Relaxed structures from a DFT study of these cases:
- Cu on Al's site in Al3Sc (Pm-3m)
- Cu on Sc's site in Al3Sc (Pm-3m)

They can include metastable forms and reference structures, such as a clean host or a free molecule. Learned potentials proposed many of the starting structures, and made any amorphous part.

A periodic cell (Al162CuSc53), relaxed in r2SCAN:
216
Lattice="12.2612 0 12.2612 0 12.2612 12.2612 -12.2612 0 12.2612" pbc="T T T"
Al 0 2.032 2.042
Al -2.034 2.033 4.075
Al 2.034 2.033 4.075
Sc 0 4.092 4.09
Al -2.045 0 6.125
Al 2.045 0 6.125
Al -4.088 2.043 6.13
Al 0 2.045 6.128
Al 4.088 2.043 6.13
Al -2.045 4.086 6.13
Al 2.045 4.086 6.13
Al 0 6.132 6.132
Sc -4.088 -0.001 8.173
Sc 0 -0.001 8.169
Sc 4.088 -0.001 8.173
Al -6.132 2.043 8.173
Al -2.045 2.044 8.173
Al 2.045 2.044 8.173
Al 6.132 2.043 8.173
Sc 0 4.087 8.173
Al -2.044 6.131 8.175
Al 2.044 6.131 8.175
Sc 0 8.171 8.173
Al -6.136 0 10.216
Al -2.045 0 10.216
Al 2.045 0 10.216
Al 6.136 0 10.216
Al -8.186 2.033 10.227
Al -4.089 2.044 10.216
Al 0 2.044 10.217
Al 4.089 2.044 10.216
Al 8.186 2.033 10.227
Al -6.131 4.086 10.217
Al -2.045 4.086 10.216
Al 2.045 4.086 10.216
Al 6.131 4.086 10.217
Al -4.086 6.131 10.217
Al 0 6.132 10.215
Al 4.086 6.131 10.217
Al -2.032 8.181 10.229
Al 2.032 8.181 10.229
Al 0 10.266 10.279
Sc -4.092 -0.001 12.261
Sc 0 0 12.261
Sc 4.092 -0.001 12.261
Al -10.219 2.032 12.261
Al -6.133 2.045 12.261
Al -2.045 2.044 12.261
Al 2.045 2.044 12.261
Al 6.133 2.045 12.261
Al 10.219 2.032 12.261
Sc -8.171 4.092 12.261
Sc -4.088 4.087 12.261
Sc 0 4.091 12.261
Sc 4.088 4.087 12.261
Sc 8.171 4.092 12.261
Al -6.13 6.132 12.261
Al -2.047 6.132 12.261
Al 2.047 6.132 12.261
Al 6.13 6.132 12.261
Sc -4.088 8.171 12.261
Sc 0 8.151 12.261
Sc 4.088 8.171 12.261
Al -1.982 10.266 12.261
Al 1.982 10.266 12.261
Al 0 10.266 14.243
Al -1.981 12.259 14.242
Al 1.981 12.259 14.242
Al -6.136 0 14.306
Al -2.045 0 14.306
Al 2.045 0 14.306
Al 6.136 0 14.306
Al -8.186 2.033 14.295
Al -4.089 2.044 14.306
Al 0 2.044 14.306
Al 4.089 2.044 14.306
Al 8.186 2.033 14.295
Al -6.131 4.086 14.306
Al -2.045 4.086 14.307
Al 2.045 4.086 14.307
Al 6.131 4.086 14.306
Al -8.174 6.132 14.306
Al -4.086 6.131 14.306
Al 0 6.132 14.308
Al 4.086 6.131 14.306
Al 8.174 6.132 14.306
Al -6.129 8.176 14.306
Al -2.032 8.181 14.293
Al 2.032 8.181 14.293
Al 6.129 8.176 14.306
Sc -4.088 -0.001 16.349
Sc 4.088 -0.001 16.349
Al -6.132 2.043 16.349
Al -2.045 2.044 16.35
Al 2.045 2.044 16.35
Al 6.132 2.043 16.349
Sc -8.184 4.076 16.338
Sc 0 4.087 16.349
Sc 8.184 4.076 16.338
Al -10.217 6.132 16.349
Al -6.13 6.131 16.345
Al -2.044 6.131 16.347
Al 2.044 6.131 16.347
Al 6.13 6.131 16.345
Al 10.217 6.132 16.349
Sc -8.173 8.173 16.35
Sc -4.075 8.186 16.336
Sc 0 8.171 16.349
Sc 4.075 8.186 16.336
Sc 8.173 8.173 16.35
Al -6.129 10.217 16.347
Al -2.03 10.228 16.335
Al 2.03 10.228 16.335
Al 6.129 10.217 16.347
Sc -4.085 12.26 16.346
Sc 4.085 12.26 16.346
Sc 0 -0.001 16.354
Sc -4.089 4.088 16.35
Sc 4.089 4.088 16.35
Sc 0 12.26 16.366
Al -2.045 0 18.397
Al 2.045 0 18.397
Al -4.088 2.043 18.393
Al 0 2.045 18.395
Al 4.088 2.043 18.393
Al -6.131 4.084 18.392
Al -2.045 4.086 18.392
Al 2.045 4.086 18.392
Al 6.131 4.084 18.392
Al -8.177 6.131 18.393
Al -4.084 6.131 18.391
Al 0 6.132 18.391
Al 4.084 6.131 18.391
Al 8.177 6.131 18.393
Al -10.217 8.176 18.394
Al -6.131 8.178 18.392
Al -2.044 8.176 18.39
Al 2.044 8.176 18.39
Al 6.131 8.178 18.392
Al 10.217 8.176 18.394
Al -8.176 10.217 18.394
Al -4.085 10.217 18.39
Al 0 10.215 18.387
Al 4.085 10.217 18.39
Al 8.176 10.217 18.394
Al -6.131 12.259 18.392
Al 6.131 12.259 18.392
Al -2.034 2.033 20.447
Al 2.034 2.033 20.447
Sc -8.172 4.088 20.433
Sc -4.077 4.076 20.445
Sc 0 4.092 20.433
Sc 4.077 4.076 20.445
Sc 8.172 4.088 20.433
Al -6.131 6.131 20.439
Al -2.045 6.132 20.435
Al 2.045 6.132 20.435
Al 6.131 6.131 20.439
Sc -8.186 8.186 20.448
Sc -4.089 8.173 20.434
Sc 0 8.174 20.434
Sc 4.089 8.173 20.434
Sc 8.186 8.186 20.448
Al -6.133 10.217 20.437
Al -2.045 10.216 20.434
Al 2.045 10.216 20.434
Al 6.133 10.217 20.437
Sc -8.176 12.26 20.438
Sc 8.176 12.26 20.438
Al 0 2.032 22.48
Al -2.036 4.084 22.486
Al 2.036 4.084 22.486
Al -4.088 6.132 22.478
Al 0 6.13 22.479
Al 4.088 6.132 22.478
Al -6.132 8.176 22.478
Al -2.045 8.174 22.478
Al 2.045 8.174 22.478
Al 6.132 8.176 22.478
Al -8.188 10.228 22.493
Al -4.089 10.216 22.477
Al 0 10.218 22.477
Al 4.089 10.216 22.477
Al 8.188 10.228 22.493
Al -10.28 12.259 22.542
Al 10.28 12.259 22.542
Cu 0 0.497 24.522
Sc 0 4.1 24.522
Al -2.043 6.13 24.522
Al 2.043 6.13 24.522
Sc -4.088 8.174 24.522
Sc 0 8.174 24.522
Sc 4.088 8.174 24.522
Al -6.135 10.215 24.522
Al -2.045 10.218 24.522
Al 2.045 10.218 24.522
Al 6.135 10.215 24.522
Sc -8.156 12.26 24.522
Sc 8.156 12.26 24.522
Al -2.036 4.084 26.559
Al 2.036 4.084 26.559
Al 0 6.13 26.565
Al -2.045 8.174 26.567
Al 2.045 8.174 26.567
Al -8.188 10.228 26.552
Al -4.089 10.216 26.568
Al 0 10.218 26.567
Al 4.089 10.216 26.568
Al 8.188 10.228 26.552
Sc 0 8.174 28.611
Al -2.045 10.216 28.611
Al 2.045 10.216 28.611
Al 0 10.215 30.658
Al -2.03 10.228 32.71
Al 2.03 10.228 32.71
Sc 0 12.26 32.679

A periodic cell (Al161CuSc54), relaxed in r2SCAN:
216
Lattice="12.2612 0 12.2612 0 12.2612 12.2612 -12.2612 0 12.2612" pbc="T T T"
Al -1.994 0.048 2.044
Al 1.994 0.048 2.044
Cu 0 2.044 2.044
Al -1.994 2.044 4.039
Al 1.994 2.044 4.039
Sc -4.077 0.005 4.082
Sc 4.077 0.005 4.082
Sc 0 4.105 4.105
Al -6.128 0.002 6.128
Al -2.041 0.004 6.128
Al 2.041 0.004 6.128
Al 6.128 0.002 6.128
Al -4.076 2.044 6.123
Al 0 2.044 6.122
Al 4.076 2.044 6.123
Al -2.041 4.083 6.128
Al 2.041 4.083 6.128
Al 0 6.134 6.134
Sc -8.175 0.001 8.175
Sc -4.087 0.001 8.173
Sc 0 0.001 8.173
Sc 4.087 0.001 8.173
Sc 8.175 0.001 8.175
Al -6.131 2.044 8.174
Al -2.043 2.044 8.176
Al 2.043 2.044 8.176
Al 6.131 2.044 8.174
Sc -4.087 4.086 8.173
Sc 0 4.086 8.173
Sc 4.087 4.086 8.173
Al -2.044 6.131 8.176
Al 2.044 6.131 8.176
Sc 0 8.174 8.174
Al -6.133 0.002 10.22
Al -2.043 0 10.218
Al 2.043 0 10.218
Al 6.133 0.002 10.22
Al -4.087 2.044 10.218
Al 0 2.044 10.218
Al 4.087 2.044 10.218
Al -6.133 4.085 10.22
Al -2.043 4.087 10.218
Al 2.043 4.087 10.218
Al 6.133 4.085 10.22
Al -4.088 6.13 10.218
Al 0 6.13 10.218
Al 4.088 6.13 10.218
Al -2.044 8.173 10.218
Al 2.044 8.173 10.218
Al 0 10.214 10.214
Sc 0 12.243 12.243
Sc -8.184 0.005 12.266
Sc -4.087 0 12.262
Sc 0 0 12.261
Sc 4.087 0 12.262
Sc 8.184 0.005 12.266
Al -10.267 2.044 12.31
Al -6.134 2.044 12.262
Al -2.044 2.044 12.261
Al 2.044 2.044 12.261
Al 6.134 2.044 12.262
Al 10.267 2.044 12.31
Sc -8.184 4.082 12.266
Sc -4.087 4.087 12.262
Sc 0 4.087 12.261
Sc 4.087 4.087 12.262
Sc 8.184 4.082 12.266
Al -6.133 6.128 12.263
Al -2.043 6.13 12.261
Al 2.043 6.13 12.261
Al 6.133 6.128 12.263
Sc -4.087 8.175 12.262
Sc 0 8.175 12.262
Sc 4.087 8.175 12.262
Al -2.041 10.221 12.265
Al 2.041 10.221 12.265
Al -6.134 0.001 14.305
Al -2.044 0 14.305
Al 2.044 0 14.305
Al 6.134 0.001 14.305
Al -8.166 2.044 14.305
Al -4.09 2.044 14.305
Al 0 2.044 14.305
Al 4.09 2.044 14.305
Al 8.166 2.044 14.305
Al -10.267 4.039 14.305
Al 10.267 4.039 14.305
Al -6.134 4.086 14.305
Al -2.044 4.087 14.305
Al 2.044 4.087 14.305
Al 6.134 4.086 14.305
Al -4.087 6.131 14.305
Al 0 6.13 14.305
Al 4.087 6.131 14.305
Al -6.131 8.174 14.305
Al -2.043 8.172 14.305
Al 2.043 8.172 14.305
Al 6.131 8.174 14.305
Al -4.076 10.225 14.305
Al 0 10.226 14.305
Al 4.076 10.225 14.305
Sc -4.087 0 16.348
Sc 0 0 16.348
Sc 4.087 0 16.348
Al -6.134 2.044 16.347
Al -2.044 2.044 16.348
Al 2.044 2.044 16.348
Al 6.134 2.044 16.347
Sc -8.184 4.082 16.343
Sc -4.087 4.087 16.348
Sc 0 4.087 16.348
Sc 4.087 4.087 16.348
Sc 8.184 4.082 16.343
Al -6.133 6.128 16.346
Al -2.043 6.13 16.348
Al 2.043 6.13 16.348
Al 6.133 6.128 16.346
Sc -8.175 8.173 16.347
Sc -4.087 8.175 16.347
Sc 0 8.175 16.348
Sc 4.087 8.175 16.347
Sc 8.175 8.173 16.347
Al -6.128 10.22 16.346
Al -2.041 10.221 16.344
Al 2.041 10.221 16.344
Al 6.128 10.22 16.346
Sc 0 12.243 16.366
Al -2.043 0 18.392
Al 2.043 0 18.392
Al -4.087 2.044 18.392
Al 0 2.044 18.392
Al 4.087 2.044 18.392
Al -6.133 4.085 18.389
Al -2.043 4.087 18.392
Al 2.043 4.087 18.392
Al 6.133 4.085 18.389
Al -8.175 6.129 18.39
Al -4.088 6.13 18.391
Al 0 6.13 18.391
Al 4.088 6.13 18.391
Al 8.175 6.129 18.39
Al -10.217 8.176 18.392
Al -6.131 8.174 18.39
Al -2.044 8.173 18.392
Al 2.044 8.173 18.392
Al 6.131 8.174 18.39
Al 10.217 8.176 18.392
Al -8.174 10.218 18.391
Al -4.087 10.22 18.39
Al 0 10.214 18.396
Al 4.087 10.22 18.39
Al 8.174 10.218 18.391
Sc 0 0.001 20.436
Al -2.043 2.044 20.434
Al 2.043 2.044 20.434
Sc -4.087 4.086 20.436
Sc 0 4.086 20.436
Sc 4.087 4.086 20.436
Al -6.131 6.129 20.435
Al -2.044 6.131 20.434
Al 2.044 6.131 20.434
Al 6.131 6.129 20.435
Sc -8.171 8.174 20.435
Sc -4.09 8.174 20.435
Sc 0 8.174 20.435
Sc 4.09 8.174 20.435
Sc 8.171 8.174 20.435
Al -10.217 10.218 20.434
Al -6.131 10.219 20.435
Al -2.044 10.218 20.437
Al 2.044 10.218 20.437
Al 6.131 10.219 20.435
Al 10.217 10.218 20.434
Al -2.041 0.004 22.482
Al 2.041 0.004 22.482
Al -4.076 2.044 22.487
Al 0 2.044 22.487
Al 4.076 2.044 22.487
Al -2.041 4.083 22.482
Al 2.041 4.083 22.482
Al -4.087 6.129 22.481
Al 0 6.134 22.475
Al 4.087 6.129 22.481
Al -6.131 8.174 22.48
Al -2.044 8.176 22.479
Al 2.044 8.176 22.479
Al 6.131 8.174 22.48
Al -8.175 10.22 22.481
Al -4.088 10.218 22.48
Al 0 10.218 22.48
Al 4.088 10.218 22.48
Al 8.175 10.22 22.481
Sc 0 4.105 24.505
Al -2.041 6.128 24.526
Al 2.041 6.128 24.526
Sc -4.087 8.173 24.523
Sc 0 8.173 24.523
Sc 4.087 8.173 24.523
Al -6.133 10.22 24.524
Al -2.043 10.218 24.523
Al 2.043 10.218 24.523
Al 6.133 10.22 24.524
Al -4.076 6.123 26.566
Al 0 6.122 26.566
Al 4.076 6.123 26.566
Al -2.043 8.176 26.566
Al 2.043 8.176 26.566
Al -4.087 10.218 26.566
Al 0 10.218 26.566
Al 4.087 10.218 26.566
Al -2.041 6.128 28.606
Al 2.041 6.128 28.606
Sc 0 8.173 28.609
Al -2.043 10.218 28.609
Al 2.043 10.218 28.609
Al 0 10.218 30.652
